Relaxed point defects in La2Se3 (Pnma)

Each is one defect in a periodic cell, named by the atoms that it adds and removes. Nearby atoms may have rearranged, and its site needn't be the most stable one. Unless it was free, the lattice is the bulk crystal's, which may come from another functional.

La in place of one Se atom (La33Se47, charge +1), loosely relaxed in r2SCAN:
80
Lattice="7.9643 -8.6188 0 7.9643 8.6188 0 0 0 16.5602" pbc="T T T"
La 5.818 -5.373 0.711
La 5.877 -1.09 0.736
La 13.785 -1.09 0.71
La 5.873 3.24 0.734
Se 8.962 -5.223 0.991
Se 8.959 7.367 0.997
Se 8.955 -1.076 1.166
Se 8.953 3.232 1.168
Se 11.943 1.075 1.728
Se 4.066 1.074 1.76
Se 4.061 -3.23 1.889
Se 12.026 -3.236 1.889
La 1.132 1.076 2.77
La 9.041 -3.305 3.407
La 8.95 1.071 3.44
La 9.043 5.449 3.41
Se 6.794 -5.557 3.677
Se 6.705 -1.083 3.68
Se 14.756 -0.906 3.676
Se 6.699 3.241 3.682
Se 10.649 -1.173 4.687
La 12.627 1.077 4.671
Se 10.651 3.326 4.686
Se 10.422 -5.654 4.774
Se 2.462 -0.815 4.768
La 5.113 -3.318 4.857
La 4.928 1.077 4.874
La 5.111 5.481 4.863
La 7.854 -7.528 5.853
Se 8.077 -3.319 6.515
Se 8.042 1.079 6.499
Se 8.079 5.47 6.516
Se 5.246 -5.598 7.061
Se 5.026 -1.14 7.123
Se 13.216 -0.868 7.063
Se 5.028 3.293 7.12
La 9.816 -1.061 7.597
La 9.82 3.216 7.597
La 10.029 -5.282 7.761
La 2.059 -1.183 7.759
La 6.169 -3.289 8.98
La 6.106 1.08 8.979
La 6.171 5.441 8.985
La 14.001 1.077 9.21
Se 11.047 -3.118 9.422
Se 11.044 5.278 9.424
Se 3.035 1.076 9.453
Se 10.939 1.076 9.452
Se 7.979 -5.4 10.102
Se 7.898 -1.086 10.055
Se 7.902 3.238 10.06
Se 7.977 7.552 10.103
La 10.869 -1.064 11.744
La 10.876 3.21 11.745
La 10.899 -5.382 11.75
La 2.936 -1.089 11.751
Se 5.231 -3.264 11.917
Se 5.213 1.072 11.922
Se 5.226 5.416 11.921
Se 13.148 1.077 12.056
Se 9.171 -3.215 12.902
Se 1.214 1.076 12.919
Se 9.153 1.08 12.932
Se 9.174 5.372 12.904
La 6.901 -5.373 13.21
La 6.863 -1.078 13.166
La 14.863 -1.091 13.213
La 6.861 3.231 13.162
Se 3.929 -1.114 14.742
Se 3.922 3.267 14.742
Se 11.907 -1.042 14.787
Se 11.907 3.193 14.787
Se 6.936 -3.212 15.422
Se 6.933 1.077 15.448
Se 6.941 5.36 15.422
Se 7.022 -7.544 15.521
La 10.06 -3.166 15.803
La 2.171 1.073 15.779
La 10.073 5.319 15.803
La 10.016 1.078 15.87

La in place of one Se atom (La33Se47, charge +3, atomic moments summing to 0.9 μB), loosely relaxed in r2SCAN:
80
Lattice="7.9643 -8.6188 0 7.9643 8.6188 0 0 0 16.5602" pbc="T T T"
La 5.809 -5.356 0.724
La 5.845 -1.062 0.722
La 13.747 -1.052 0.7
La 5.834 3.256 0.715
Se 8.957 -5.308 1.016
Se 8.939 -1.056 1.133
Se 8.943 3.27 1.133
Se 8.939 7.545 1.065
Se 11.989 -3.209 1.836
Se 4.027 1.094 1.78
Se 11.933 1.104 1.762
Se 4.032 -3.202 1.882
La 1.213 1.184 3.047
La 9.075 5.424 3.344
La 9.035 -3.234 3.368
La 8.995 1.091 3.396
Se 6.718 -1.073 3.648
Se 14.692 -1.005 3.636
Se 6.732 3.261 3.641
Se 6.82 -5.509 3.681
Se 10.687 -5.419 4.649
Se 10.639 -1.108 4.642
La 12.744 1.111 4.694
Se 10.684 3.323 4.669
Se 2.564 -0.879 4.788
La 4.987 5.359 4.803
La 5.147 -3.301 4.861
La 5.054 1.1 4.877
La 7.678 8.293 6.345
Se 8.069 -3.338 6.472
Se 8.059 1.124 6.483
Se 8.103 5.416 6.477
Se 5.128 -5.534 7.115
Se 5.247 -1.13 7.109
Se 12.903 -0.962 7.131
Se 5.024 3.259 7.125
La 9.948 -5.389 7.622
La 9.743 -1.107 7.566
La 9.88 3.197 7.604
La 2.407 -1.244 7.775
La 6.22 -3.288 9.021
La 6.167 1.101 9.021
La 6.08 5.39 8.99
La 13.802 1.171 9.268
Se 10.955 -3.221 9.4
Se 3.101 1.075 9.438
Se 10.82 1.058 9.482
Se 11.089 5.236 9.496
Se 7.911 7.717 9.573
Se 7.932 -5.477 10.072
Se 7.909 -1.083 10.101
Se 7.904 3.298 10.079
La 10.859 -5.386 11.706
La 10.803 -1.086 11.717
La 2.978 -1.071 11.781
La 10.823 3.23 11.795
Se 5.22 1.099 11.945
Se 5.21 5.47 11.904
Se 5.238 -3.239 11.953
Se 13.081 1.08 12.077
Se 9.15 -3.245 12.916
Se 1.171 1.035 12.865
Se 9.128 1.089 12.945
Se 9.123 5.469 12.884
La 6.868 -5.362 13.214
La 6.867 -1.06 13.199
La 6.831 3.265 13.173
La 14.787 -1.062 13.297
Se 3.92 -1.08 14.749
Se 3.899 3.267 14.719
Se 11.88 -1.036 14.777
Se 11.854 3.259 14.787
Se 6.956 -7.509 15.475
Se 6.936 -3.211 15.451
Se 6.919 1.107 15.459
Se 6.929 5.404 15.455
La 2.129 1.095 15.746
La 10.064 -3.174 15.813
La 10.049 5.399 15.821
La 10.016 1.104 15.852

La in place of one Se atom (La33Se47, charge +5), loosely relaxed in r2SCAN:
80
Lattice="7.9643 -8.6188 0 7.9643 8.6188 0 0 0 16.5602" pbc="T T T"
La 5.797 -5.326 0.712
La 5.835 -1.053 0.714
La 13.732 -1.042 0.686
La 5.816 3.257 0.706
Se 8.95 -5.287 1.004
Se 8.926 -1.044 1.13
Se 8.929 3.281 1.125
Se 8.931 7.541 1.072
Se 11.979 -3.2 1.837
Se 4.021 1.091 1.801
Se 11.922 1.127 1.772
Se 4.028 -3.177 1.917
La 1.218 1.197 2.99
La 9.052 -3.209 3.329
La 9.108 5.416 3.289
La 8.965 1.118 3.359
Se 6.716 -1.059 3.645
Se 6.726 3.297 3.635
Se 6.821 -5.54 3.675
Se 14.682 -0.953 3.677
Se 10.628 -1.067 4.642
La 12.684 1.177 4.634
Se 10.646 -5.436 4.685
Se 10.673 3.354 4.686
La 12.887 -3.288 4.764
La 5.214 -3.315 4.855
Se 2.48 -0.771 4.9
La 5.064 1.129 4.88
La 7.659 8.07 6.383
Se 8.103 -3.361 6.468
Se 8.043 1.149 6.454
Se 8.13 5.351 6.467
Se 5.169 -5.592 7.082
Se 5.312 -1.162 7.097
Se 12.906 -0.966 7.107
Se 5.041 3.3 7.131
La 9.708 -1.073 7.56
La 9.899 3.126 7.63
La 10.016 -5.284 7.677
La 2.576 -1.344 7.841
La 6.267 -3.313 9.039
La 6.184 1.106 9.015
La 6.094 5.371 9.03
La 13.791 1.167 9.275
Se 10.979 -3.182 9.394
Se 3.081 1.045 9.35
Se 7.958 7.746 9.448
Se 10.828 1.028 9.492
Se 11.124 5.154 9.504
Se 7.968 -5.514 10.044
Se 7.897 -1.086 10.102
Se 7.915 3.293 10.086
La 10.849 -5.388 11.726
La 10.795 -1.083 11.737
La 2.989 -1.083 11.83
La 10.811 3.21 11.836
Se 5.243 -3.242 11.945
Se 5.193 1.101 11.91
Se 5.207 5.473 11.908
Se 13.084 1.08 12.08
Se 9.137 -3.252 12.907
Se 1.153 1.02 12.85
Se 9.106 5.471 12.879
Se 9.11 1.08 12.953
La 6.855 -5.356 13.239
La 6.855 -1.058 13.211
La 6.814 3.261 13.192
La 14.765 -1.064 13.344
Se 3.91 -1.076 14.748
Se 3.888 3.282 14.711
Se 11.87 -1.027 14.786
Se 11.846 3.257 14.796
Se 6.958 -7.495 15.496
Se 6.929 -3.194 15.451
Se 6.908 1.115 15.458
Se 6.925 5.405 15.47
La 2.13 1.11 15.728
La 10.052 -3.164 15.8
La 10.047 5.401 15.81
La 10.002 1.111 15.855

La in place of one Se atom (La33Se47, charge +2, atomic moments summing to 0.5 μB), loosely relaxed in r2SCAN:
80
Lattice="7.9643 -8.6188 0 7.9643 8.6188 0 0 0 16.5602" pbc="T T T"
La 5.813 -5.373 0.691
La 5.87 -1.1 0.734
La 13.779 -1.092 0.692
La 5.87 3.25 0.734
Se 8.971 -5.258 0.998
Se 8.968 7.409 0.998
Se 8.949 -1.084 1.17
Se 8.948 3.237 1.17
Se 11.932 1.076 1.715
Se 4.062 1.075 1.762
Se 4.058 -3.236 1.902
Se 12.024 -3.23 1.904
La 1.188 1.073 2.813
La 9.046 -3.298 3.408
La 8.928 1.075 3.424
La 9.047 5.445 3.41
Se 6.783 -5.564 3.655
Se 6.704 -1.093 3.678
Se 14.75 -0.898 3.657
Se 6.703 3.248 3.679
La 12.591 1.078 4.621
Se 10.643 -1.169 4.689
Se 10.645 3.322 4.686
Se 10.431 -5.655 4.798
Se 2.46 -0.8 4.8
La 5.127 -3.316 4.862
La 4.956 1.08 4.884
La 5.127 5.478 4.866
La 7.738 -7.526 5.877
Se 8.088 -3.346 6.51
Se 8.023 1.077 6.489
Se 8.093 5.491 6.51
Se 5.258 -5.627 7.053
Se 5.049 -1.148 7.118
Se 13.235 -0.835 7.052
Se 5.051 3.301 7.118
La 9.796 -1.057 7.596
La 9.801 3.207 7.596
La 10.072 -5.272 7.78
La 2.102 -1.195 7.78
La 6.179 -3.291 8.984
La 6.112 1.079 8.99
La 6.182 5.444 8.986
La 13.977 1.078 9.259
Se 11.06 -3.095 9.415
Se 3.057 1.076 9.448
Se 10.926 1.074 9.45
Se 11.057 5.252 9.416
Se 7.979 -5.417 10.09
Se 7.898 -1.09 10.057
Se 7.901 3.241 10.06
Se 7.98 7.571 10.091
La 10.861 -1.061 11.746
La 10.862 3.207 11.747
La 10.904 -5.376 11.753
La 2.94 -1.095 11.755
Se 5.228 -3.262 11.916
Se 5.211 1.073 11.932
Se 5.228 5.411 11.918
Se 13.133 1.076 12.071
Se 9.174 -3.221 12.907
Se 1.219 1.076 12.897
Se 9.143 1.076 12.932
Se 9.172 5.375 12.907
La 6.898 -5.369 13.206
La 6.862 -1.077 13.172
La 14.861 -1.097 13.208
La 6.861 3.23 13.171
Se 3.923 -1.122 14.746
Se 3.921 3.272 14.745
Se 11.901 -1.043 14.786
Se 11.899 3.194 14.787
Se 6.944 -3.216 15.426
Se 6.944 5.366 15.427
Se 7.015 -7.543 15.492
Se 6.923 1.075 15.457
La 2.177 1.074 15.725
La 10.07 -3.165 15.807
La 10.069 5.315 15.806
La 10.005 1.077 15.86

La in place of one Se atom (La33Se47, charge +4, atomic moments summing to 0.6 μB), loosely relaxed in r2SCAN:
80
Lattice="7.9643 -8.6188 0 7.9643 8.6188 0 0 0 16.5602" pbc="T T T"
La 5.798 -5.353 0.728
La 5.837 -1.066 0.716
La 13.746 -1.058 0.705
La 5.833 3.257 0.713
Se 8.954 -5.297 1.002
Se 8.932 -1.057 1.137
Se 8.938 3.272 1.138
Se 8.945 7.531 1.054
Se 11.985 -3.216 1.849
Se 4.03 1.093 1.776
Se 11.932 1.1 1.768
Se 4.035 -3.194 1.905
La 1.227 1.175 2.984
La 9.094 5.427 3.341
La 9.047 -3.238 3.36
La 9.007 1.092 3.382
Se 6.722 -1.072 3.646
Se 6.742 3.264 3.642
Se 6.839 -5.561 3.696
Se 14.715 -0.989 3.669
Se 10.656 -5.465 4.692
Se 10.646 -1.122 4.654
La 12.729 1.098 4.693
Se 10.694 3.345 4.698
Se 2.529 -0.793 4.845
La 5.011 5.355 4.804
La 5.197 -3.325 4.862
La 5.056 1.106 4.885
La 15.634 -0.22 6.358
Se 8.105 -3.331 6.477
Se 8.035 1.128 6.456
Se 8.105 5.495 6.475
Se 5.192 -5.596 7.102
Se 5.248 -1.173 7.103
Se 12.934 -0.96 7.131
Se 5.058 3.308 7.13
La 9.736 -1.057 7.567
La 9.853 3.163 7.608
La 10.025 -5.258 7.675
La 2.431 -1.37 7.801
La 6.244 -3.306 9.02
La 6.153 1.097 8.99
La 6.127 5.42 9
Se 3.049 1.058 9.31
La 13.793 1.153 9.297
Se 10.984 -3.165 9.396
Se 10.82 1.056 9.491
Se 11.125 5.144 9.49
Se 7.951 7.745 9.598
Se 7.974 -5.501 10.031
Se 7.897 -1.08 10.096
Se 7.892 3.283 10.077
La 10.836 -5.385 11.703
La 10.781 -1.078 11.737
La 2.947 -1.084 11.766
La 10.798 3.21 11.815
Se 5.231 -3.244 11.943
Se 5.168 1.1 11.889
Se 5.2 5.471 11.897
Se 13.069 1.085 12.097
Se 1.155 1.031 12.846
Se 9.132 -3.255 12.908
Se 9.109 5.466 12.874
Se 9.102 1.08 12.955
La 6.848 -5.356 13.241
La 6.829 -1.061 13.198
La 6.801 3.259 13.177
La 14.771 -1.069 13.305
Se 3.904 -1.086 14.728
Se 3.894 3.278 14.705
Se 11.87 -1.034 14.789
Se 11.851 3.251 14.797
Se 6.961 -7.508 15.489
Se 6.927 -3.207 15.454
Se 6.905 1.108 15.453
Se 6.927 5.399 15.452
La 2.137 1.102 15.721
La 10.059 -3.168 15.81
La 10.049 5.391 15.816
La 10.006 1.106 15.865
